Relaxed surfaces of MgSc2Na2Te5 (C2/m)

Miller indices refer to the conventional cell with roughly a = 36.5 Å, b = 4.2 Å, c = 8.8 Å, beta = 123.7°. A slab's termination, or an adsorbate's site, needn't be the most stable one. Unless it was free, the lattice is the bulk crystal's, which may come from another functional.

A (51-2) slab (8 Mg, 16 Na, 16 Sc and 40 Te atoms), relaxed in r2SCAN+rVV10:
80
Lattice="12.1461 0 0 -2.5547 15.1484 0 0 0 24.3256" pbc="T T F"
Te -0.18 2.765 7.213
Te 9.084 5.901 7.26
Te 6.209 8.905 7.311
Te 3.378 12.004 7.41
Te 8.948 0.143 7.542
Na 2.985 3.01 7.483
Na 0.111 5.967 7.504
Na 9.395 9.11 7.523
Na 6.576 12.081 7.534
Te 0.778 15.051 7.647
Te 6.233 3.135 7.686
Te 3.349 6.211 7.679
Te 0.501 9.279 7.699
Te 9.806 12.405 7.657
Sc 9.166 3.078 7.841
Sc 6.285 6.073 7.892
Sc 3.424 9.131 7.941
Mg 11.881 0.069 7.962
Sc 0.556 12.199 7.989
Mg 3.581 14.914 8.015
Na 0.129 3.132 10.31
Na 9.387 6.168 10.389
Na 6.521 9.233 10.432
Mg 3.165 0.112 10.518
Mg 9.118 0.109 10.482
Te 9.147 3.022 10.648
Sc 6.216 3.103 10.635
Sc 3.29 6.095 10.632
Na 3.655 12.173 10.565
Sc 9.65 12.27 10.617
Te 3.281 3.165 10.713
Te 6.231 6.05 10.707
Te 0.386 6.27 10.713
Te 3.362 9.047 10.744
Sc 0.417 9.185 10.653
Te 9.666 9.336 10.731
Te 6.768 12.372 10.724
Te 0.215 0.039 10.782
Te 6.138 0.179 10.807
Te 0.482 12.159 10.791
Te 9.37 0.101 13.519
Te 3.148 0.241 13.544
Te 0.326 3.269 13.535
Te 6.186 3.056 13.601
Te 3.287 6.092 13.595
Te 9.592 6.381 13.582
Te 0.422 9.158 13.613
Te 6.723 9.378 13.618
Te 9.673 12.263 13.613
Sc 3.304 3.158 13.709
Sc 0.391 6.242 13.672
Sc 9.664 9.333 13.694
Sc 6.738 12.325 13.691
Te 3.807 12.406 13.677
Mg 0.197 0.167 13.807
Mg 6.39 0.17 13.843
Na 9.298 3.255 13.761
Na 6.432 6.195 13.893
Na 3.567 9.26 13.937
Na 0.679 12.295 14.016
Mg 9.373 0.514 16.311
Sc 0.252 3.228 16.336
Mg 3.627 0.21 16.363
Sc 9.53 6.297 16.385
Sc 6.669 9.355 16.434
Sc 3.788 12.35 16.484
Te 0.307 6.149 16.626
Te 9.605 9.217 16.646
Te 6.72 12.293 16.639
Te 0.03 0.377 16.679
Te 3.148 3.022 16.669
Te 6.56 0.136 16.784
Na 6.378 3.347 16.791
Na 3.558 6.318 16.803
Na 0.697 9.461 16.822
Na 9.969 12.418 16.842
Te 9.576 3.424 16.916
Te 6.745 6.523 17.014
Te 3.87 9.527 17.065
Te 0.988 12.663 17.113

A (100) slab (2 Mg, 4 Na, 4 Sc and 10 Te atoms), relaxed in r2SCAN+rVV10 with the first 4 atoms held:
20
Lattice="4.2168 0 0 0 8.7408 0 0 0 27.1767" pbc="T T F"
Te 0 5.601 13.387
Sc 2.108 3.586 13.507
Te 0 1.521 13.583
Na 2.108 7.905 13.565
Te 0 1.093 7.361
Na 2.108 3.486 7.402
Te 0 5.874 7.539
Sc 2.108 7.873 7.817
Mg 0 1.356 10.298
Mg 0 5.624 10.468
Te 2.108 3.441 10.556
Te 2.108 7.959 10.576
Te 2.108 3.607 16.459
Sc 0 1.604 16.56
Te 2.108 8.277 16.562
Na 0 5.93 16.689
Sc 2.108 8.234 19.359
Te 0 1.546 19.524
Na 2.108 3.986 19.678
Te 0 6.355 19.9
